Relaxed surfaces of Ga (Cmcm)

Miller indices refer to the conventional cell with roughly a = 10.6 Å, b = 13.5 Å, c = 5.2 Å. A slab's termination, or an adsorbate's site, needn't be the most stable one. Unless it was free, the lattice is the bulk crystal's, which may come from another functional.

A (100) slab (Ga60), relaxed in r2SCAN with the first 20 atoms held:
60
Lattice="5.1261 0 0 0 13.5668 0 0 0 28.3632" pbc="T T F"
Ga 2.566 1.44 12.219
Ga 5.123 1.44 12.219
Ga 1.282 3.863 12.219
Ga 1.282 6.602 12.219
Ga 3.845 6.964 12.219
Ga 3.845 9.703 12.219
Ga 0.003 12.127 12.219
Ga 2.56 12.127 12.219
Ga 3.845 3.94 13.541
Ga 1.282 9.627 13.541
Ga 1.282 0.709 14.593
Ga 1.282 4.916 14.607
Ga 3.845 8.651 14.607
Ga 3.845 12.857 14.593
Ga 3.845 1.868 15.079
Ga 3.845 6.074 15.093
Ga 1.282 7.493 15.093
Ga 1.282 11.699 15.079
Ga 1.282 2.843 16.145
Ga 3.845 10.724 16.145
Ga 4.718 5.085 6.836
Ga 4.486 7.726 6.803
Ga 2.16 5.7 6.857
Ga 1.94 8.421 7.006
Ga 0.804 10.734 7.138
Ga 3.75 0.343 7.224
Ga 3.406 2.898 7.2
Ga 1.189 13.272 7.204
Ga 3.492 10.457 8.043
Ga 0.945 3.05 8.099
Ga 3.89 6.069 9.234
Ga 1.274 7.471 9.368
Ga 4.029 1.825 9.648
Ga 1.528 11.749 9.579
Ga 1.479 0.861 9.725
Ga 4.086 12.686 9.693
Ga 1.328 4.942 9.843
Ga 3.853 8.603 9.837
Ga 3.851 4.077 10.899
Ga 1.27 9.566 10.896
Ga 2.515 8.26 17.276
Ga 1.279 13.364 17.348
Ga 3.724 2.892 17.548
Ga 3.663 5.46 17.577
Ga 1.424 10.675 17.567
Ga 3.846 0.241 17.744
Ga 1.031 6.128 18.138
Ga 4.908 8.603 18.295
Ga 1.097 3.431 18.688
Ga 4.006 11.249 18.679
Ga 1.072 0.945 19.832
Ga 3.101 6.766 19.949
Ga 3.609 1.776 20.023
Ga 1.489 11.906 20.037
Ga 2.499 9.398 20.48
Ga 0.524 7.471 20.633
Ga 3.66 4.219 20.712
Ga 1.095 4.934 20.876
Ga 3.992 12.83 20.881
Ga 4.933 10.04 21.066

A (100) slab (Ga60), relaxed in r2SCAN with the first 20 atoms held:
60
Lattice="5.1261 0 0 0 13.5668 0 0 0 28.6338" pbc="T T F"
Ga 1.282 0.709 12.219
Ga 1.282 4.916 12.232
Ga 3.845 8.651 12.232
Ga 3.845 12.857 12.219
Ga 3.845 1.868 12.705
Ga 3.845 6.074 12.718
Ga 1.282 7.493 12.718
Ga 1.282 11.699 12.705
Ga 1.282 2.843 13.77
Ga 3.845 10.724 13.77
Ga 3.845 0.181 15.093
Ga 3.845 2.92 15.093
Ga 0.003 5.344 15.093
Ga 2.56 5.344 15.093
Ga 2.566 8.223 15.093
Ga 5.123 8.223 15.093
Ga 1.282 10.647 15.093
Ga 1.282 13.386 15.093
Ga 1.282 2.843 16.415
Ga 3.845 10.724 16.415
Ga 1.282 2.08 7.307
Ga 1.282 4.805 7.279
Ga 3.845 6.1 7.272
Ga 1.282 7.466 7.272
Ga 3.845 8.762 7.279
Ga 3.845 11.487 7.307
Ga 3.845 0.907 7.407
Ga 1.282 12.66 7.407
Ga 3.845 3.659 8.285
Ga 1.282 9.908 8.285
Ga 1.282 3.946 9.789
Ga 3.845 9.621 9.789
Ga 0.01 1.453 9.893
Ga 2.553 1.453 9.893
Ga 1.282 6.639 9.859
Ga 3.845 6.928 9.859
Ga 2.573 12.114 9.893
Ga 5.116 12.114 9.893
Ga 3.845 3.927 11.041
Ga 1.282 9.64 11.041
Ga 3.845 1.773 17.461
Ga 3.845 6.058 17.506
Ga 1.282 7.509 17.506
Ga 1.282 11.794 17.461
Ga 1.282 0.761 17.993
Ga 3.845 12.806 17.993
Ga 1.282 4.899 18.074
Ga 3.845 8.667 18.074
Ga 3.845 3.813 18.943
Ga 1.282 9.754 18.943
Ga 2.57 1.39 20.361
Ga 5.119 1.39 20.361
Ga 0.007 12.176 20.361
Ga 2.556 12.176 20.361
Ga 1.282 6.358 20.501
Ga 3.845 7.209 20.501
Ga 1.282 3.782 20.654
Ga 3.845 9.785 20.654
Ga 3.845 4.697 21.417
Ga 1.282 8.87 21.417

A (001) slab (Ga80), relaxed in r2SCAN with the first 36 atoms held:
80
Lattice="10.4972 0 0 0 13.5668 0 0 0 24.1986" pbc="T T F"
Ga 0 0.181 10.818
Ga 2.388 1.868 10.818
Ga 8.109 1.868 10.818
Ga 0 2.92 10.818
Ga 3.926 3.94 10.818
Ga 6.571 3.94 10.818
Ga 2.374 6.074 10.818
Ga 8.123 6.074 10.818
Ga 5.249 6.964 10.818
Ga 2.861 8.651 10.818
Ga 7.637 8.651 10.818
Ga 5.249 9.703 10.818
Ga 1.322 10.724 10.818
Ga 9.175 10.724 10.818
Ga 2.874 12.857 10.818
Ga 7.623 12.857 10.818
Ga 5.249 1.44 12.096
Ga 0 5.344 12.103
Ga 0 8.223 12.096
Ga 5.249 12.127 12.103
Ga 2.874 0.709 13.381
Ga 7.623 0.709 13.381
Ga 1.322 2.843 13.381
Ga 9.175 2.843 13.381
Ga 5.249 3.863 13.381
Ga 2.861 4.916 13.381
Ga 7.637 4.916 13.381
Ga 5.249 6.602 13.381
Ga 2.374 7.493 13.381
Ga 8.123 7.493 13.381
Ga 3.926 9.627 13.381
Ga 6.571 9.627 13.381
Ga 0 10.647 13.381
Ga 2.388 11.699 13.381
Ga 8.109 11.699 13.381
Ga 0 13.386 13.381
Ga 0 5.753 6.974
Ga 0 8.427 7.157
Ga 1.301 2.767 8.235
Ga 9.196 2.767 8.235
Ga 5.249 6.584 8.242
Ga 2.367 7.44 8.191
Ga 8.131 7.44 8.191
Ga 0 13.393 8.25
Ga 2.837 4.866 8.293
Ga 7.66 4.866 8.293
Ga 3.976 9.517 8.274
Ga 6.521 9.517 8.274
Ga 2.804 0.59 8.355
Ga 7.694 0.59 8.355
Ga 5.249 1.314 8.401
Ga 5.249 3.857 8.395
Ga 0 10.66 8.351
Ga 2.445 11.593 8.364
Ga 8.052 11.593 8.364
Ga 5.249 12.212 9.419
Ga 0 5.125 9.523
Ga 0 7.855 9.659
Ga 5.249 12.495 14.54
Ga 5.249 1.659 14.675
Ga 0 8.138 14.78
Ga 0 2.926 15.804
Ga 0 5.47 15.798
Ga 2.445 6.194 15.843
Ga 8.052 6.194 15.843
Ga 2.804 8.757 15.835
Ga 7.694 8.757 15.835
Ga 5.249 9.69 15.848
Ga 2.411 1.917 15.905
Ga 8.086 1.917 15.905
Ga 5.249 6.957 15.949
Ga 1.272 10.833 15.924
Ga 9.225 10.833 15.924
Ga 0 0.199 15.956
Ga 3.948 4.016 15.964
Ga 6.55 4.016 15.964
Ga 2.882 12.91 16.007
Ga 7.615 12.91 16.007
Ga 5.249 11.924 17.042
Ga 5.249 1.031 17.225

A (130) slab (Ga60), relaxed in r2SCAN with the first 24 atoms held:
60
Lattice="5.1261 0 0 0 17.1448 0 0 0 26.1514" pbc="T T F"
Ga 1.282 9.551 10.875
Ga 2.566 5.39 11.139
Ga 5.123 5.39 11.139
Ga 1.282 14.213 11.123
Ga 1.282 2.92 11.408
Ga 1.282 17.073 11.728
Ga 3.845 0.072 12.06
Ga 3.845 14.224 12.379
Ga 0.003 11.755 12.648
Ga 2.56 11.755 12.648
Ga 3.845 2.932 12.664
Ga 3.845 7.594 12.913
Ga 1.282 6.349 13.365
Ga 1.282 8.958 13.387
Ga 1.282 14.786 13.682
Ga 1.282 2.339 13.982
Ga 3.845 5.165 13.959
Ga 3.845 9.863 14.258
Ga 3.845 1.155 14.575
Ga 3.845 15.691 14.554
Ga 1.282 17.055 15.028
Ga 1.282 4.572 15.277
Ga 2.566 12.894 15.292
Ga 5.123 12.894 15.292
Ga 0.826 12.459 7.124
Ga 2.634 14.494 7.245
Ga 0.46 6.171 7.267
Ga 3.397 11.852 7.484
Ga 3.008 6.946 7.709
Ga 5.089 14.903 7.739
Ga 1.344 9.919 7.806
Ga 3.97 9.295 7.858
Ga 1.161 3.878 8.526
Ga 3.71 4.663 8.792
Ga 1.475 1.45 9.216
Ga 1.926 16.043 9.253
Ga 4.418 16.945 9.375
Ga 1.208 7.288 9.671
Ga 1.193 11.991 9.788
Ga 3.794 13.568 9.767
Ga 3.982 2.323 9.99
Ga 3.784 10.831 10.24
Ga 3.807 8.153 10.348
Ga 3.94 7.364 15.723
Ga 1.573 10.315 15.697
Ga 1.385 7.476 16.04
Ga 3.861 4.554 16.516
Ga 4.666 2.128 16.815
Ga 4.236 10.38 16.812
Ga 3.671 15.035 17.091
Ga 1.925 2.93 17.482
Ga 1.187 14.229 17.469
Ga 0.578 16.801 17.551
Ga 2.986 0.396 17.733
Ga 0.882 5.405 17.995
Ga 4.318 12.643 18.09
Ga 3.274 6.344 18.305
Ga 4.896 8.274 18.278
Ga 2.158 9.151 18.257
Ga 1.844 11.733 18.27

A (111) slab (Ga60), relaxed in r2SCAN with the first 23 atoms held:
60
Lattice="8.5768 0 0 2.1531 9.7572 0 0 0 26.7863" pbc="T T F"
Ga 4.226 2.781 11.093
Ga 7.791 9.718 11.332
Ga 5.211 9.674 11.359
Ga 2.01 8.99 11.782
Ga 8.593 3.253 12.312
Ga 6.503 5.626 12.348
Ga 4.473 7.519 12.69
Ga 8.421 7.564 12.662
Ga 6.257 2.238 12.938
Ga 2.309 2.194 12.965
Ga 4.226 4.131 13.279
Ga 2.137 6.504 13.316
Ga 8.72 0.768 13.846
Ga 2.938 0.039 14.296
Ga 5.519 0.083 14.269
Ga 6.503 6.976 14.535
Ga 1.439 4.39 14.622
Ga 7.379 4.323 14.663
Ga 3.351 8.127 15.327
Ga 9.291 8.06 15.368
Ga 4.226 5.474 15.455
Ga 3.058 2.61 15.721
Ga 5.638 2.654 15.693
Ga 8.647 7.45 7.191
Ga 6.03 6.998 7.692
Ga 6.924 2.565 7.799
Ga 0.471 1.035 7.993
Ga 8.027 4.945 8.218
Ga 2.214 3.193 8.273
Ga 4.46 1.794 8.531
Ga 4.483 4.964 8.532
Ga 1.895 5.833 8.506
Ga 4.899 9.434 8.494
Ga 8.537 9.589 8.667
Ga 2.433 8.296 9.288
Ga 7.593 7.264 9.997
Ga 4.928 7.282 10.121
Ga 6.474 4.058 10.21
Ga 7.531 1.596 10.398
Ga 1.567 1.822 10.43
Ga 9.182 5.339 10.953
Ga 3.274 5.437 11.019
Ga 8.498 1.757 16.172
Ga 8.593 5.87 16.726
Ga 6.265 8.328 16.833
Ga 6.175 0.396 16.901
Ga 2.328 0.491 16.997
Ga 6.183 4.855 17.322
Ga 2.254 4.7 17.402
Ga 2.167 9.05 17.645
Ga 3.736 6.782 17.744
Ga 8.541 3.367 18.181
Ga 5.828 2.584 18.527
Ga 3.141 2.58 18.58
Ga 8.515 7.841 18.562
Ga 6.215 6.634 19.193
Ga 4.66 0.268 19.318
Ga 1.107 1.172 19.515
Ga 4.566 8.685 19.464
Ga 7.197 0.546 19.737
